Relaxed structures: amorphous Co62B17Fe14Ni7

A learned potential made each cell by melting and quenching, and DFT then relaxed it at 0 K.

A cell of the glass, with its volume free (B17Co61Fe14Ni7), relaxed in r2SCAN:
99
Lattice="9.9911 0 0 0 9.9911 0 0 0 9.9911" pbc="T T T"
Co 6.217 1.683 0.149
Co 5.043 7.272 0.097
Co 0.624 7.843 0.479
Co 5.194 9.596 0.622
Co 2.399 3.392 0.775
Co 3.681 1.485 0.869
Co 4.097 5.315 0.904
B 6.74 8.214 0.893
Co 8.677 1.96 1.142
Ni 1.681 5.697 1.066
Co 6.171 3.864 1.181
Co 9.402 5.691 1.269
Fe 1.264 1.282 1.381
Co 3.157 7.719 1.414
Co 6.796 6.195 1.534
B 4.246 3.296 1.676
Co 9.633 9.626 1.663
B 1.686 9.119 1.853
Co 7.174 0.063 2.278
Co 0.534 3.801 2.306
Ni 5.349 1.629 2.448
Fe 8.265 7.864 2.443
Co 8.111 3.767 2.458
Co 3.532 9.859 2.61
B 2.636 6.305 2.741
Fe 5.539 8.329 2.736
Co 0.788 7.453 2.783
Co 2.913 4.426 2.902
Co 2.65 2.065 3.137
B 6.533 5.067 3.129
Co 4.69 6.15 3.155
Co 9.929 1.709 3.267
Co 5.169 3.726 3.423
Ni 9.011 5.693 3.503
B 8.855 9.741 3.507
Co 3.063 7.916 3.847
Fe 1.115 9.673 3.76
Co 7.531 1.848 3.872
B 1.573 3.564 4.14
Co 6.984 6.76 4.143
Co 1.201 5.65 4.241
B 4.303 1.87 4.27
Co 5.483 0.295 4.399
Co 9.651 3.514 4.758
Co 7.479 4.293 4.762
Co 9.365 7.823 4.806
Fe 7.338 9.029 4.845
B 1.444 7.727 4.946
Co 3.147 9.976 5.048
Co 3.401 3.493 5.118
Co 5.032 7.83 5.137
Co 9.161 0.656 5.29
Co 5.485 5.275 5.31
Fe 1.536 1.752 5.351
Co 5.872 2.74 5.438
Ni 3.254 5.97 5.365
B 6.894 0.947 5.827
Co 9.027 5.679 5.931
Co 1.481 4.325 6.233
Co 0.696 9.247 6.174
Ni 8.165 2.465 6.338
Co 4.117 1.582 6.366
Co 6.942 6.773 6.518
Co 2.966 8.113 6.508
Co 1.109 6.641 6.687
Co 5.551 9.578 6.729
Fe 4.607 4.155 7.185
Co 7.107 4.355 7.21
B 2.98 5.804 7.303
Co 0.286 1.754 7.357
Co 4.791 6.802 7.355
Ni 8.921 7.687 7.403
Fe 8.154 0.069 7.503
Fe 2.347 0.295 7.489
Co 9.594 4.064 7.636
Ni 6.188 1.952 7.667
Fe 2.447 2.781 7.681
B 8.184 5.883 8.086
Co 1.087 8.452 8.269
Co 6.589 8.16 8.465
Co 4.191 8.804 8.505
B 6.041 0.164 8.692
Co 4.174 1.142 8.656
Co 8.276 2.162 8.818
Co 2.138 4.746 8.781
B 4.082 5.506 8.791
Co 0.183 6.066 8.924
B 6.552 3.431 9.08
Co 6.106 5.461 9.076
Co 2.725 7.047 9.09
B 9.246 8.716 9.079
Co 0.164 0.536 9.342
B 2.069 1.633 9.401
Fe 4.447 3.415 9.454
Co 8.191 4.528 9.728
Fe 0.325 3.211 9.753
Co 8.18 7.165 9.803
Fe 2.522 9.573 9.979
Fe 7.772 9.841 9.97

A cell of the glass, with its volume free (B17Co63Fe14Ni7), relaxed in r2SCAN:
101
Lattice="10.0728 0 0 0 10.0728 0 0 0 10.0728" pbc="T T T"
Co 7.885 5.547 0.169
Co 5.043 5.711 0.19
Co 3.388 7.469 0.234
Ni 5.076 3.01 0.547
Ni 0.165 4.981 0.52
B 2.053 9.071 0.731
B 0.282 2.873 0.852
Co 9.091 1.255 0.994
Fe 9.197 7.361 0.957
B 1.33 7.39 1.06
Co 6.676 7.207 1.299
Co 5.266 0.846 1.449
Fe 2.297 3.067 1.513
Ni 8.384 3.532 1.459
Co 7.518 9.639 1.491
B 4.085 4.443 1.56
Co 2.369 5.634 1.735
Co 4.926 8.718 1.819
Co 2.703 0.669 1.916
Co 6.232 4.68 1.913
Fe 0.283 9.321 1.994
Co 4.521 6.545 2.249
Co 6.994 1.988 2.385
Co 2.566 8.149 2.534
Co 0.361 4.036 2.707
Co 0.459 1.626 2.768
Fe 8.345 5.465 2.833
Co 4.552 2.52 2.926
Fe 0.486 6.627 2.892
Fe 8.309 8.079 2.993
Co 8.549 0.504 3.543
Co 4.088 4.703 3.539
Co 6.362 9.424 3.55
B 2.952 6.479 3.598
Co 4.118 0.196 3.696
Co 6.386 6.809 3.665
Co 2.392 2.372 3.904
Co 6.387 3.939 4.017
Co 1.877 9.817 4.093
Co 8.476 2.821 4.239
Fe 1.945 4.712 4.247
Co 4.373 7.992 4.176
B 8.998 6.783 4.396
Fe 6.167 1.566 4.506
B 0.407 2.992 4.478
Ni 9.863 8.8 4.671
B 5.373 5.477 4.919
Co 1.626 7.265 4.867
Co 9.846 4.907 5.056
Co 0.319 1.069 5.35
Co 7.519 5.556 5.313
Co 7.627 8.298 5.305
Co 4.25 3.354 5.518
Co 3.548 6.043 5.643
Co 3.101 1.142 5.73
Co 8.068 0.557 5.902
Ni 5.516 9.733 5.861
B 1.366 9.093 6.015
B 1.461 5.544 6.12
Co 5.645 7.249 6.131
Fe 1.556 3.178 6.215
Ni 3.313 8.706 6.153
Co 6.778 3.037 6.286
Fe 9.493 6.915 6.342
B 5.198 1.662 6.382
Co 9.276 2.928 6.582
Co 5.621 5.003 6.847
B 7.493 6.765 6.958
Co 9.831 9.172 7.206
Co 1.593 7.198 7.264
Co 2.943 4.574 7.401
Fe 1.505 0.842 7.569
B 2.936 2.422 7.585
Ni 8.049 4.892 7.557
Co 4.082 0.595 7.745
Co 0.34 4.905 7.677
Co 7.458 8.708 7.68
Co 6.534 0.941 7.752
B 7.672 2.626 8.009
Co 4.802 2.874 8.028
Co 5.009 8.603 8.01
Co 3.916 6.642 8.098
Co 9.263 1.234 8.225
Co 2.561 8.95 8.39
B 4.768 4.804 8.565
Co 6.404 6.64 8.623
Fe 9.151 6.851 8.612
Fe 1.232 3.058 8.909
Co 6.603 4.007 9.151
Co 9.016 3.359 9.291
Fe 1.73 6.068 9.306
B 5.192 1.229 9.403
Co 0.722 8.326 9.447
Co 3.18 1.861 9.6
Co 8.845 9.494 9.577
Co 3.2 4.278 9.739
B 7.592 7.905 9.693
Co 6.205 9.409 9.716
Co 7.128 1.737 9.938
Co 1.123 0.74 10.053
Co 3.828 9.761 10.068

A cell of the glass, with its volume free (B17Co61Fe14Ni7), relaxed in r2SCAN:
99
Lattice="9.9971 0 0 0 9.9971 0 0 0 9.9971" pbc="T T T"
Co 6.117 3.171 0.528
Ni 0.842 3.59 0.508
Co 7.984 7.471 0.542
Co 9.627 0.888 0.619
Co 3.328 2.912 0.649
Co 8.5 3.228 0.584
Co 2.175 9.955 0.684
Fe 2.437 5.265 0.827
B 2.953 7.989 0.78
Co 0.076 8.52 0.844
Co 9.891 6.008 1.123
Co 6.74 9.427 1.146
B 1.56 1.818 1.206
Co 4.804 4.929 1.265
Ni 5.787 7.054 1.29
Co 7.398 5.242 1.352
B 1.617 7.203 1.632
Co 4.45 9.075 1.623
B 0.101 2.397 2.026
Co 5.713 1.389 2.052
Fe 3.306 1.233 2.387
Fe 3.621 6.712 2.401
Co 8.229 1.675 2.548
Co 8.583 9.17 2.542
Co 0.684 0.456 2.673
Co 9.378 4.149 2.73
Co 1.908 3.231 2.767
Co 4.486 3.301 2.837
Co 6.853 3.615 2.841
Co 1.509 5.563 2.946
Fe 2.449 8.797 3.041
Co 8.112 6.647 3.072
Co 0.286 7.601 3.091
Co 6.411 8.215 3.222
B 6.937 0.185 3.305
Co 5.775 5.804 3.427
Fe 4.758 0.019 3.893
B 9.799 5.738 3.908
Co 0.242 2.302 4.24
Co 3.327 4.831 4.228
Co 2.107 0.921 4.448
B 8.211 2.812 4.361
Fe 4.385 7.74 4.44
B 8.326 8.383 4.439
Ni 6.449 1.762 4.511
Co 8.651 0.592 4.634
Co 8.048 4.852 4.726
Fe 0.481 9.136 4.742
B 2.28 3.097 4.751
Co 5.574 4.026 4.889
Ni 4.038 2.059 5.013
Co 2.037 7.007 4.997
Co 0.907 4.609 5.181
Co 6.648 9.404 5.351
Co 9.451 6.939 5.47
Fe 6.839 6.962 5.484
Co 3.007 9.345 5.828
B 7.294 3.32 5.935
Co 4.527 6.016 5.864
B 5.16 0.611 6.016
Fe 9.328 3.019 6.228
B 2.551 5.407 6.179
Co 0.294 0.688 6.516
Co 1.765 2.469 6.623
Co 3.685 3.812 6.551
Co 8.615 8.873 6.626
Co 5.003 8.441 6.731
Fe 7.762 1.218 6.782
Co 5.705 2.482 6.774
Co 6.346 4.963 6.944
Co 8.639 5.257 6.947
Fe 1.167 8.321 6.999
Ni 0.939 5.922 7.234
B 2.1 0.329 7.427
Co 3.116 7.061 7.412
Ni 3.859 1.195 7.516
B 5.315 6.739 7.724
Co 6.091 0.115 7.872
B 4.374 5.322 7.893
Co 7.306 7.205 7.873
Co 0.149 3.768 8.239
Fe 7.507 3.36 8.332
Co 9.311 1.662 8.484
Fe 2.457 4.509 8.501
Co 9.508 7.356 8.569
B 5.823 1.938 8.674
Co 4.635 3.516 8.749
Co 3.272 9.064 8.741
Co 0.669 9.642 8.795
Fe 1.865 1.789 8.988
Co 8.248 9.347 8.958
Co 8.521 5.33 9.276
B 0.644 5.43 9.29
Co 6.141 5.494 9.322
Co 5.705 8.305 9.266
Co 1.646 7.23 9.406
Co 4.027 6.638 9.581
Co 4.613 0.867 9.924
Ni 7.264 1.265 9.856

A cell of the glass, with its volume free (B17Co63Fe14Ni7), relaxed in r2SCAN:
101
Lattice="10.0695 0 0 0 10.0695 0 0 0 10.0695" pbc="T T T"
Co 4.104 2.497 0.008
Co 0.213 2.766 0.022
Co 6.103 8.783 0.264
Ni 3.296 9.963 0.379
Co 6.851 2.534 0.61
Co 5.47 4.57 0.573
Co 8.152 4.648 0.553
Co 0.671 4.899 0.661
Fe 8.43 8.583 0.824
Fe 5.499 0.86 1.101
Co 1.499 1.257 1.125
Co 4.991 6.868 1.173
Fe 0.718 9.112 1.203
Ni 8.989 1.021 1.36
Co 2.575 3.532 1.433
B 8.657 2.993 1.564
B 2.049 5.931 1.633
B 8.385 6.435 1.555
Co 2.91 7.717 1.601
B 6.479 7.923 2.127
Co 3.538 1.452 2.24
B 7.222 3.788 2.159
Co 0.226 6.904 2.168
Ni 4.762 9.099 2.449
Co 0.327 2.899 2.467
Co 5.317 3.197 2.495
Co 3.808 5.399 2.502
Fe 6.58 5.687 2.482
Co 7.147 9.868 2.493
B 9.17 9.393 2.647
Co 2.414 9.554 2.838
Co 8.88 4.88 2.903
Co 1.315 4.852 3.173
Co 0.487 0.735 3.258
Co 8.12 7.578 3.262
Co 7.784 2.253 3.372
Co 5.4 1.157 3.721
Co 3.33 3.353 3.737
Co 2.361 7.1 3.742
Co 5.39 7.189 3.839
Co 0.305 8.469 4.033
B 1.404 2.792 4.238
Ni 5.215 4.851 4.345
Fe 2.915 1.211 4.5
Fe 8.498 0.008 4.611
Fe 0.058 6.257 4.739
Co 6.299 9.174 4.663
Fe 3.799 8.896 4.778
B 6.625 3.505 4.864
Co 9.825 3.739 4.919
B 1.633 9.626 4.859
Co 2.634 5.114 5.023
Co 7.625 5.488 4.969
B 8.712 2.118 5.327
Co 0.476 1.313 5.46
Co 6.81 1.598 5.536
Co 4.713 2.86 5.615
Co 8.343 7.763 5.689
Co 4.086 6.608 5.819
Co 1.924 7.798 5.998
Co 4.76 0.571 6.125
Ni 2.231 2.917 6.107
B 9.25 5.15 6.392
Ni 6.135 7.388 6.451
Fe 9.995 9.139 6.527
Co 2.37 0.292 6.607
Co 7.988 3.55 6.641
Co 5.922 4.727 6.606
Co 1.184 5.052 6.798
Co 6.764 9.672 6.956
Co 8.577 1.039 7.138
Co 3.656 4.551 7.113
Ni 4.085 8.602 7.221
Fe 0.215 2.776 7.39
B 0.614 0.755 7.486
Co 7.805 6.093 7.533
Fe 0.091 6.977 7.553
Co 3.849 2.184 7.76
Co 6.195 2.179 7.771
Co 2.719 6.61 7.873
B 3.358 0.169 8.369
Co 5.133 6.109 8.383
B 5.858 8.15 8.36
Co 8.039 8.372 8.373
Fe 1.717 8.934 8.397
Fe 9.435 4.632 8.513
Co 5.206 0.211 8.693
Co 2.054 3.709 8.728
B 4.725 3.961 8.734
Co 6.811 4.281 8.735
Co 1.878 1.394 8.916
B 1.199 5.576 8.862
Co 8.387 2.501 8.998
Co 9.764 0.267 9.216
B 9.982 8.398 9.288
Co 7.409 0.461 9.463
Co 3.945 7.941 9.471
Fe 9.283 6.596 9.789
Co 6.927 6.603 9.921
Co 3.271 5.382 9.995
Co 1.502 7.194 9.966
